Relaxed structures: I4/mcm BaTe2(101) on Pmn21 Cu2HgSiS4(110)

3 cells of BaTe2(101) on 2 of Cu2HgSiS4(110), with [1-3-1] along [1-11]; the film is strained by +4.3% and −4.1% in the plane and +0.5% along its normal. The learned potential PET-MAD placed the film on the substrate, for up to three pairs of terminations. DFT then relaxed up to 6 Å on each side of the interface, with the rest of the substrate held and the rest of the film rigid, and the same atoms of each slab alone.

The interface (24 Ba, 40 Cu, 20 Hg, 80 S, 20 Si and 48 Te atoms), relaxed in r2SCAN+rVV10:
232
Lattice="6.249 9.9333 0 -6.249 9.9333 0 0 0 60.48" pbc="T T F"
S -3.596 6.354 6.989
S 2.653 6.354 6.989
Hg 0.293 6.778 7.505
S -0.931 8.932 7.485
S 5.318 8.932 7.485
Hg 0.293 16.711 7.505
Cu -3.013 8.271 7.982
Cu 3.236 8.271 7.982
S -3.893 13.018 8.102
S 2.356 13.018 8.102
Si 3.094 4.982 8.584
Si 3.094 14.915 8.584
S -0.999 4.908 8.681
S -0.999 14.841 8.681
Cu 0.268 3.074 8.782
Cu 0.268 13.007 8.782
S -4.2 9.687 9.189
S 2.049 9.687 9.189
Si -0.076 9.505 9.355
Si -0.076 19.438 9.355
S -0.94 11.416 9.727
S 5.309 11.416 9.727
Cu -3.228 11.68 9.798
Cu 3.021 11.68 9.798
S 2.293 5.674 10.479
Cu 0.012 5.895 10.497
S 2.293 15.607 10.479
Cu 0.012 15.828 10.497
Hg -3.098 8.056 10.936
S -0.547 8.095 10.917
Hg 3.151 8.056 10.936
S -0.547 18.029 10.917
Hg 0.061 2.349 11.949
Hg 0.061 12.282 11.949
S -3.674 12.236 11.958
S 2.575 12.236 11.958
S -0.848 4.717 12.321
Cu -3.117 14.419 12.253
Cu 3.132 14.419 12.253
S -0.848 14.65 12.321
Cu 0.008 8.818 13.002
Cu 0.008 18.752 13.002
S -3.972 8.924 13.218
S 2.277 8.924 13.218
Si -3.149 10.875 13.527
Si 3.1 10.875 13.527
S -1.019 10.747 13.678
S 5.23 10.747 13.678
S 2.106 5.47 14.044
S 2.106 15.403 14.044
Si -0.024 5.343 14.195
Si -0.024 15.276 14.195
S -0.848 7.294 14.504
S -0.848 17.227 14.504
Cu -3.117 7.399 14.72
Cu 3.132 7.399 14.72
S -3.972 11.501 15.4
S 2.277 11.501 15.4
Cu 0.008 1.798 15.469
Cu 0.008 11.732 15.469
S -0.547 3.997 15.783
Hg -3.083 13.886 15.836
S -0.547 13.931 15.783
Hg 3.166 13.886 15.836
S -3.672 8.071 16.837
Hg 0.042 8.116 16.784
S 2.577 8.071 16.837
Hg 0.042 18.049 16.784
Cu -3.117 10.27 17.152
Cu 3.132 10.27 17.152
S -0.848 10.501 17.22
S 5.401 10.501 17.22
Cu 0.008 4.669 17.901
Cu 0.008 14.603 17.901
S 2.277 4.775 18.117
S 2.277 14.708 18.117
Si -3.149 6.726 18.426
Si 3.1 6.726 18.426
S -1.019 6.598 18.576
S -1.019 16.532 18.576
S -4.143 11.255 18.943
S 2.106 11.255 18.943
Si -0.024 1.194 19.094
Si -0.024 11.127 19.094
S -0.848 3.145 19.403
S -0.848 13.078 19.403
Cu -3.117 13.183 19.619
Cu 3.132 13.184 19.619
S -3.972 7.352 20.299
S 2.277 7.352 20.299
Cu 0.008 7.583 20.368
Cu 0.008 17.516 20.368
Hg -3.083 9.737 20.735
Hg 3.166 9.737 20.735
S -0.547 9.782 20.682
S 5.702 9.782 20.682
Hg 0.042 3.967 21.683
S -3.672 13.855 21.736
Hg 0.042 13.9 21.683
S 2.577 13.855 21.736
Cu -3.117 6.121 22.05
Cu 3.132 6.121 22.05
S -0.848 6.352 22.119
S -0.848 16.285 22.119
Cu 0.008 0.52 22.799
Cu 0.008 10.454 22.799
S -3.972 10.559 23.016
S 2.277 10.559 23.016
Si -3.149 12.51 23.325
Si 3.1 12.51 23.325
S -1.019 2.449 23.475
S -1.019 12.383 23.475
S -4.143 7.105 23.842
S 2.106 7.105 23.842
Si -0.024 6.978 23.993
Si -0.024 16.911 23.993
S -0.847 8.929 24.302
S 5.402 8.929 24.302
Cu -3.117 9.034 24.518
Cu 3.132 9.034 24.518
S -3.972 13.136 25.198
S 2.277 13.136 25.198
Cu 0.008 3.434 25.267
Cu 0.008 13.367 25.267
Hg -3.033 5.551 25.553
S -0.523 5.63 25.583
S -0.584 15.553 25.569
Hg 3.122 5.627 25.714
S -3.688 9.721 26.6
S 2.554 9.691 26.629
Hg 0.011 9.817 26.598
Hg 0.007 19.67 26.608
Cu 3.139 11.897 26.947
S -0.836 2.205 26.975
Cu -3.166 11.935 27.005
S -0.906 12.171 26.965
Cu 0.045 6.207 27.735
S 2.187 16.283 27.745
Cu -0.106 16.069 27.777
S 2.284 6.4 28.02
Si -3.226 8.291 28.135
Si 3.048 8.402 28.281
S -1.076 18.058 28.343
S -1.077 8.099 28.372
S 2.054 12.775 28.727
Cu 3.269 14.616 28.722
S -4.162 12.923 28.802
Si -0.095 2.839 28.894
Si -0.086 12.822 28.852
S -0.856 4.771 29.283
S -0.86 14.698 29.45
Cu 0.144 9.512 29.562
Cu 0.193 19.392 29.558
Cu 3.045 4.934 29.733
S -3.995 8.787 29.995
S 2.249 9.044 30.165
S -0.672 1.409 30.324
S -0.641 11.444 30.346
Hg -3.418 11.64 30.745
Hg 2.778 11.441 30.996
Ba -1.793 6.968 31.645
Te 2.033 5.921 31.912
Te 3.135 13.639 32.546
Ba -0.375 13.506 32.755
Te -2.938 10.19 32.911
Ba -0.133 0.464 33.145
Te 0.556 16.924 33.518
Te 0.977 3.939 33.586
Te 0.687 10.214 33.726
Te -3.339 6.928 35.03
Te 3.091 10.22 35.16
Te -3.084 13.529 35.287
Ba -2.232 3.603 35.835
Ba 4.003 6.886 35.772
Ba -2.036 10.107 36.005
Te 0.478 7.676 36.355
Te 0.489 14.341 36.403
Te 0.573 1.121 36.493
Te -0.658 5.8 38.084
Te 5.591 9.111 38.084
Te -0.658 12.422 38.084
Ba 2.036 3.306 38.65
Ba 2.036 9.928 38.65
Ba 2.036 16.55 38.65
Te 3.088 6.573 39.31
Te -3.161 9.884 39.31
Te 3.088 13.195 39.31
Te -0.841 3.055 40.836
Te -0.841 9.677 40.836
Te -0.841 16.299 40.836
Ba 0.204 6.322 41.497
Ba -6.045 9.633 41.497
Ba 0.204 12.944 41.497
Te -3.354 7.132 42.066
Te 2.895 10.443 42.066
Te -3.354 13.754 42.066
Te 1.803 8.51 43.725
Te -4.446 11.821 43.725
Te 1.803 15.132 43.725
Ba -1.753 9.327 44.291
Ba 4.496 12.638 44.291
Ba -1.753 15.949 44.291
Te -0.7 5.972 44.951
Te 5.549 9.283 44.951
Te -0.7 12.594 44.951
Te 1.62 5.765 46.477
Te -4.629 9.076 46.477
Te 1.62 12.387 46.477
Ba -3.584 5.721 47.138
Ba 2.665 9.033 47.138
Ba -3.584 12.344 47.138
Te -0.893 3.22 47.707
Te -0.893 9.842 47.707
Te -0.893 16.464 47.707
Te -1.979 7.883 49.391
Te 4.27 11.194 49.391
Te -1.979 14.505 49.391
Ba 0.734 5.388 50
Ba 0.734 12.01 50
Ba 0.734 18.632 50
Te 1.771 8.665 50.457
Te -4.478 11.976 50.457
Te 1.771 15.287 50.457
Te -2.078 5.256 52.238
Te 4.171 8.567 52.238
Te -2.078 11.878 52.238
Ba -0.743 1.967 52.772
Ba -0.743 8.589 52.772
Ba -0.743 15.211 52.772
Te 0.608 5.306 53.493
Te 0.608 11.928 53.493
Te 0.608 18.55 53.493

The strained slab of I4/mcm BaTe2(101) alone (24 Ba and 48 Te atoms), relaxed in r2SCAN+rVV10:
72
Lattice="6.249 9.9333 0 -6.249 9.9333 0 0 0 34.56" pbc="T T F"
Te 2.92 7.864 6.726
Te -2.226 3.635 6.75
Te -0.745 16.833 6.892
Te -3.402 8.685 7.301
Ba 5.489 10.371 7.299
Ba -0.45 6.732 7.454
Ba 0.672 13.762 7.521
Te 0.816 3.574 8.118
Te 0.537 10.31 8.056
Te -3.677 6.867 9.387
Te -2.962 13.499 9.53
Te 2.824 10.442 9.65
Ba 3.97 6.929 10.039
Ba -2.08 3.641 10.202
Ba -2.253 10.129 10.221
Te 0.395 1.094 10.7
Te 0.449 7.711 10.78
Te 0.527 14.409 10.867
Te -0.628 5.777 12.451
Te 5.621 9.088 12.451
Te -0.628 12.399 12.451
Ba 2.065 3.283 13.017
Ba 2.065 9.905 13.017
Ba 2.065 16.527 13.017
Te 3.118 6.55 13.677
Te -3.131 9.861 13.677
Te 3.118 13.172 13.677
Te -0.812 3.032 15.203
Te -0.812 9.654 15.203
Te -0.812 16.276 15.203
Ba 0.234 6.299 15.864
Ba -6.015 9.61 15.864
Ba 0.234 12.921 15.864
Te -3.325 7.109 16.433
Te 2.924 10.42 16.433
Te -3.325 13.731 16.433
Te 1.833 8.487 18.092
Te -4.416 11.798 18.092
Te 1.833 15.109 18.092
Ba -1.723 9.304 18.657
Ba 4.526 12.615 18.657
Ba -1.723 15.926 18.657
Te -0.67 5.949 19.318
Te 5.579 9.26 19.318
Te -0.67 12.571 19.318
Te 1.649 5.742 20.844
Te -4.6 9.053 20.844
Te 1.649 12.364 20.844
Ba -3.554 5.698 21.505
Ba 2.695 9.01 21.505
Ba -3.554 12.321 21.505
Te -0.864 3.197 22.074
Te -0.864 9.819 22.074
Te -0.864 16.441 22.074
Te -1.949 7.86 23.758
Te 4.3 11.171 23.758
Te -1.949 14.482 23.758
Ba 0.763 5.365 24.367
Ba 0.763 11.987 24.367
Ba 0.763 18.61 24.367
Te 1.801 8.642 24.824
Te -4.448 11.953 24.824
Te 1.801 15.264 24.824
Te -2.049 5.233 26.604
Te 4.2 8.544 26.604
Te -2.049 11.855 26.604
Ba -0.714 1.944 27.139
Ba -0.714 8.566 27.139
Ba -0.714 15.188 27.139
Te 0.637 5.283 27.86
Te 0.637 11.905 27.86
Te 0.637 18.527 27.86
